Relaxed surfaces of RbV4O10 (C2/m)

Miller indices refer to the conventional cell with roughly a = 11.6 Å, b = 3.7 Å, c = 9.9 Å, beta = 100.4°. A slab's termination, or an adsorbate's site, needn't be the most stable one. Unless it was free, the lattice is the bulk crystal's, which may come from another functional.

A (001) slab (40 O, 4 Rb and 16 V atoms), relaxed in r2SCAN with the first 28 atoms held:
60
Lattice="3.6553 0 0 0 11.4849 0 0 0 33.6406" pbc="T T F"
O 0 1.529 13.692
O 1.828 4.273 13.717
O 1.828 7.272 13.692
O 0 10.015 13.717
V 0 1.738 15.268
V 1.828 4.085 15.301
V 1.828 7.48 15.268
V 0 9.828 15.301
O 0 3.684 15.586
O 1.828 9.426 15.586
O 1.828 2.074 15.68
O 0 7.816 15.68
O 0 0.023 15.896
O 1.828 5.765 15.896
O 1.828 3.906 17.744
O 0 9.648 17.744
O 0 1.855 17.961
O 1.828 7.597 17.961
O 1.828 0.245 18.055
O 0 5.988 18.055
V 1.828 5.586 18.34
V 0 11.328 18.34
V 1.828 2.191 18.373
V 0 7.933 18.373
O 1.828 2.399 19.949
O 1.828 5.398 19.923
O 0 8.142 19.949
O 0 11.141 19.923
O 1.828 5.733 7.942
O 0 11.475 7.942
O 1.828 2.072 8.171
O 0 3.651 8.171
O 0 7.815 8.171
O 1.828 9.394 8.171
V 0 1.674 8.566
V 1.828 4.049 8.567
V 1.828 7.416 8.566
V 0 9.792 8.567
O 0 1.493 10.147
O 1.828 4.231 10.148
O 1.828 7.236 10.147
O 0 9.973 10.147
Rb 0 5.738 11.934
Rb 1.828 11.481 11.934
Rb 0 3.933 21.707
Rb 1.828 9.675 21.707
O 1.828 2.435 23.494
O 1.828 5.44 23.493
O 0 8.178 23.494
O 0 11.183 23.493
V 1.828 2.255 25.074
V 1.828 5.622 25.074
V 0 7.997 25.074
V 0 11.364 25.074
O 1.828 0.277 25.469
O 0 1.857 25.47
O 0 6.02 25.469
O 1.828 7.599 25.47
O 1.828 3.938 25.698
O 0 9.681 25.698
